Relaxed structures: Fm-3m Na2O(111) on P63/mmc WSe2(0001)

7 cells of Na2O(111) on 9 of WSe2(0001), with [3-1-2] along [11-20]; the film is strained by −3.1% and −3.1% in the plane and +2.6% along its normal. The learned potential PET-MAD placed the film on the substrate, for up to three pairs of terminations. DFT then relaxed up to 6 Å on each side of the interface, with the rest of the substrate held and the rest of the film rigid, and the same atoms of each slab alone.

The interface (84 Na, 42 O, 72 Se and 36 W atoms), relaxed in r2SCAN+rVV10:
234
Lattice="9.8979 0 0 -4.949 8.5719 0 0 0 57.6" pbc="T T F"
Se 1.656 0.946 6.882
Se 4.955 0.946 6.882
Se 8.255 0.946 6.882
Se 0.006 3.803 6.882
Se 3.306 3.803 6.882
Se 6.605 3.803 6.882
Se -1.643 6.66 6.882
Se 1.656 6.66 6.882
Se 4.955 6.66 6.882
W 0.004 1.898 8.546
W 3.303 1.898 8.546
W 6.602 1.898 8.546
W -1.646 4.755 8.546
W 1.653 4.755 8.546
W 4.953 4.755 8.546
W -3.296 7.613 8.546
W 0.004 7.613 8.546
W 3.303 7.613 8.546
Se 1.654 0.945 10.206
Se 4.953 0.945 10.206
Se 8.252 0.945 10.206
Se 0.004 3.802 10.206
Se 3.303 3.802 10.206
Se 6.603 3.802 10.206
Se -1.646 6.66 10.206
Se 1.653 6.66 10.206
Se 4.953 6.66 10.206
Se 0 1.905 13.522
Se 3.299 1.905 13.522
Se 6.599 1.905 13.522
Se -1.65 4.762 13.522
Se 1.65 4.762 13.522
Se 4.949 4.762 13.522
Se -3.299 7.619 13.522
Se 0 7.619 13.522
Se 3.299 7.619 13.522
W 1.65 0.952 15.188
W 4.949 0.952 15.188
W 8.248 0.952 15.188
W 0 3.81 15.188
W 3.299 3.81 15.188
W 6.599 3.81 15.188
W -1.65 6.667 15.188
W 1.65 6.667 15.188
W 4.949 6.667 15.188
Se 0 1.905 16.854
Se 3.299 1.905 16.854
Se 6.599 1.905 16.854
Se -1.65 4.762 16.854
Se 1.65 4.762 16.854
Se 4.949 4.762 16.854
Se -3.299 7.619 16.854
Se 0 7.619 16.854
Se 3.299 7.619 16.854
Se 1.65 0.952 20.064
Se 4.949 0.952 20.064
Se 8.248 0.952 20.064
Se 0 3.81 20.064
Se 3.299 3.81 20.064
Se 6.599 3.81 20.064
Se -1.65 6.667 20.064
Se 1.65 6.667 20.064
Se 4.949 6.667 20.064
W 0 1.905 21.73
W 3.299 1.905 21.73
W 6.599 1.905 21.73
W -1.65 4.762 21.73
W 1.65 4.762 21.73
W 4.949 4.762 21.73
W -3.299 7.619 21.73
W 0 7.619 21.73
W 3.299 7.619 21.73
Se 1.65 0.952 23.396
Se 4.949 0.952 23.396
Se 8.248 0.952 23.396
Se 0 3.81 23.396
Se 3.299 3.81 23.396
Se 6.599 3.81 23.396
Se -1.65 6.667 23.396
Se 1.65 6.667 23.396
Se 4.949 6.667 23.396
Se 0.002 1.899 26.645
Se 3.3 1.897 26.646
Se 6.6 1.901 26.647
Se -1.651 4.761 26.645
Se 1.651 4.758 26.642
Se 4.952 4.758 26.645
Se -3.298 7.616 26.645
Se 0 7.617 26.645
Se 3.305 7.617 26.645
W 1.65 0.946 28.314
W 4.952 0.949 28.313
W 8.25 0.95 28.313
W -0.001 3.805 28.308
W 3.303 3.803 28.308
W 6.6 3.804 28.312
W -1.649 6.666 28.313
W 1.653 6.665 28.307
W 4.954 6.662 28.313
Se -0.004 1.905 29.98
Se 3.299 1.9 29.98
Se 6.601 1.901 29.991
Se -1.648 4.761 29.979
Se 1.651 4.758 29.961
Se 4.949 4.751 29.98
Se -3.297 7.615 29.989
Se 0.009 7.618 29.978
Se 3.304 7.613 29.978
Na 1.035 1.07 32.833
Na 4.568 2.298 32.825
Na -1.799 3.514 32.842
Na 5.267 5.977 32.837
Na -1.097 7.185 32.842
Na 2.436 8.42 32.838
Na 1.736 4.746 32.901
O 5.267 0.257 33.727
O 8.804 1.474 33.728
O 2.443 2.702 33.738
O 5.981 3.929 33.726
O -0.387 5.152 33.745
O 3.151 6.379 33.743
O -3.213 7.602 33.734
Na 3.152 0.665 34.533
Na 6.682 1.887 34.529
Na 0.316 3.102 34.537
Na 3.868 4.332 34.535
Na -2.509 5.559 34.535
Na 1.025 6.796 34.541
Na 4.563 8.013 34.536
Na 5.268 0.258 36.139
Na 8.802 1.477 36.139
Na 2.442 2.704 36.14
Na 5.98 3.928 36.139
Na -0.387 5.152 36.139
Na 3.151 6.377 36.139
Na -3.213 7.602 36.139
O 3.149 0.663 36.969
O 6.684 1.887 36.967
O 0.32 3.11 36.968
O 3.858 4.336 36.968
O -2.507 5.561 36.969
O 1.028 6.787 36.968
O 4.563 8.011 36.969
Na 1.028 1.071 37.792
Na 4.563 2.296 37.793
Na -1.8 3.52 37.793
Na 1.735 4.745 37.79
Na 5.27 5.969 37.793
Na -1.093 7.194 37.792
Na 2.442 8.418 37.792
Na 3.149 0.663 39.39
Na 6.684 1.887 39.39
Na 0.321 3.112 39.39
Na 3.856 4.337 39.39
Na -2.507 5.561 39.39
Na 1.028 6.786 39.39
Na 4.563 8.01 39.39
O 1.027 1.072 40.212
O 4.562 2.296 40.212
O -1.8 3.521 40.212
O 1.734 4.745 40.212
O 5.269 5.97 40.212
O -1.093 7.194 40.212
O 2.442 8.419 40.212
Na 5.27 0.256 41.035
Na 8.805 1.48 41.035
Na 2.442 2.705 41.035
Na 5.977 3.929 41.035
Na -0.386 5.154 41.035
Na 3.149 6.378 41.035
Na -3.214 7.603 41.035
Na 1.028 1.071 42.624
Na 4.563 2.296 42.624
Na -1.8 3.52 42.624
Na 1.735 4.745 42.624
Na 5.27 5.969 42.624
Na -1.093 7.194 42.624
Na 2.442 8.418 42.624
O 5.27 0.255 43.446
O 8.805 1.48 43.446
O 2.442 2.704 43.446
O 5.977 3.929 43.446
O -0.386 5.154 43.446
O 3.148 6.378 43.446
O -3.214 7.603 43.446
Na 3.149 0.664 44.269
Na 6.684 1.888 44.269
Na 0.321 3.113 44.269
Na 3.856 4.337 44.269
Na -2.507 5.562 44.269
Na 1.028 6.786 44.269
Na 4.563 8.011 44.269
Na 5.27 0.255 45.858
Na 8.805 1.479 45.858
Na 2.442 2.704 45.858
Na 5.977 3.929 45.858
Na -0.386 5.153 45.858
Na 3.149 6.378 45.858
Na -3.214 7.602 45.858
O 3.151 0.666 46.671
O 6.686 1.89 46.671
O 0.323 3.115 46.671
O 3.858 4.34 46.671
O -2.505 5.564 46.671
O 1.03 6.789 46.671
O 4.565 8.013 46.671
Na 1.03 1.071 47.487
Na 4.565 2.296 47.487
Na -1.798 3.52 47.487
Na 1.737 4.745 47.487
Na 5.272 5.969 47.487
Na -1.091 7.194 47.487
Na 2.444 8.418 47.487
Na 3.151 0.67 49.07
Na 6.686 1.895 49.07
Na 0.323 3.119 49.07
Na 3.858 4.344 49.07
Na -2.505 5.569 49.07
Na 1.03 6.793 49.07
Na 4.565 8.018 49.07
O 1.029 1.079 49.9
O 4.564 2.303 49.9
O -1.799 3.528 49.9
O 1.736 4.753 49.9
O 5.271 5.977 49.9
O -1.092 7.202 49.9
O 2.443 8.426 49.9
Na 5.274 0.261 50.761
Na 8.809 1.486 50.761
Na 2.446 2.71 50.761
Na 5.981 3.935 50.761
Na -0.382 5.159 50.761
Na 3.153 6.384 50.761
Na -3.21 7.608 50.761

The strained slab of Fm-3m Na2O(111) alone (84 Na and 42 O atoms), relaxed in r2SCAN+rVV10:
126
Lattice="9.8979 0 0 -4.949 8.5719 0 0 0 32" pbc="T T F"
Na 1.029 1.071 7.05
Na 4.564 2.296 7.05
Na -1.799 3.52 7.05
Na 1.736 4.745 7.05
Na 5.271 5.969 7.05
Na -1.092 7.194 7.05
Na 2.443 8.418 7.05
O 5.271 0.255 7.908
O 8.806 1.479 7.908
O 2.443 2.704 7.908
O 5.978 3.928 7.908
O -0.385 5.153 7.908
O 3.15 6.377 7.908
O -3.213 7.602 7.908
Na 3.15 0.663 8.728
Na 6.685 1.888 8.728
Na 0.322 3.112 8.728
Na 3.857 4.337 8.728
Na -2.506 5.561 8.728
Na 1.029 6.786 8.728
Na 4.564 8.01 8.728
Na 5.27 0.255 10.32
Na 8.805 1.48 10.32
Na 2.442 2.704 10.32
Na 5.977 3.929 10.32
Na -0.386 5.153 10.32
Na 3.149 6.378 10.32
Na -3.214 7.602 10.32
O 3.148 0.663 11.146
O 6.684 1.888 11.146
O 0.321 3.112 11.146
O 3.855 4.337 11.146
O -2.507 5.561 11.146
O 1.027 6.786 11.146
O 4.563 8.011 11.146
Na 1.027 1.072 11.969
Na 4.562 2.296 11.969
Na -1.801 3.521 11.969
Na 1.734 4.745 11.969
Na 5.269 5.97 11.969
Na -1.094 7.194 11.969
Na 2.441 8.419 11.969
Na 3.147 0.664 13.555
Na 6.682 1.888 13.555
Na 0.32 3.113 13.555
Na 3.854 4.337 13.555
Na -2.508 5.562 13.555
Na 1.026 6.787 13.555
Na 4.561 8.011 13.555
O 1.026 1.072 14.377
O 4.561 2.297 14.377
O -1.802 3.522 14.377
O 1.733 4.746 14.377
O 5.268 5.971 14.377
O -1.095 7.195 14.377
O 2.44 8.42 14.377
Na 5.269 0.256 15.2
Na 8.804 1.481 15.2
Na 2.441 2.705 15.2
Na 5.976 3.93 15.2
Na -0.387 5.155 15.2
Na 3.148 6.379 15.2
Na -3.215 7.604 15.2
Na 1.026 1.072 16.789
Na 4.561 2.296 16.789
Na -1.801 3.521 16.789
Na 1.733 4.746 16.789
Na 5.269 5.97 16.789
Na -1.095 7.195 16.789
Na 2.441 8.419 16.789
O 5.268 0.256 17.611
O 8.803 1.481 17.611
O 2.44 2.705 17.611
O 5.975 3.93 17.611
O -0.388 5.154 17.611
O 3.147 6.379 17.611
O -3.216 7.603 17.611
Na 3.148 0.664 18.434
Na 6.683 1.889 18.434
Na 0.32 3.114 18.434
Na 3.855 4.338 18.434
Na -2.508 5.563 18.434
Na 1.027 6.787 18.434
Na 4.562 8.012 18.434
Na 5.269 0.256 20.023
Na 8.803 1.48 20.023
Na 2.44 2.705 20.023
Na 5.976 3.929 20.023
Na -0.387 5.154 20.023
Na 3.148 6.378 20.023
Na -3.216 7.603 20.023
O 3.149 0.667 20.836
O 6.684 1.891 20.836
O 0.321 3.116 20.836
O 3.856 4.34 20.836
O -2.507 5.565 20.836
O 1.028 6.789 20.836
O 4.563 8.014 20.836
Na 1.028 1.072 21.652
Na 4.563 2.296 21.652
Na -1.8 3.521 21.652
Na 1.735 4.746 21.652
Na 5.27 5.97 21.652
Na -1.093 7.195 21.652
Na 2.442 8.419 21.652
Na 3.15 0.671 23.235
Na 6.685 1.896 23.235
Na 0.322 3.12 23.235
Na 3.857 4.345 23.235
Na -2.506 5.569 23.235
Na 1.029 6.794 23.235
Na 4.564 8.018 23.235
O 1.028 1.08 24.064
O 4.563 2.304 24.064
O -1.8 3.529 24.064
O 1.735 4.753 24.064
O 5.27 5.978 24.064
O -1.093 7.202 24.064
O 2.442 8.427 24.064
Na 5.272 0.262 24.926
Na 8.807 1.486 24.926
Na 2.444 2.711 24.926
Na 5.979 3.936 24.926
Na -0.384 5.16 24.926
Na 3.151 6.385 24.926
Na -3.212 7.609 24.926
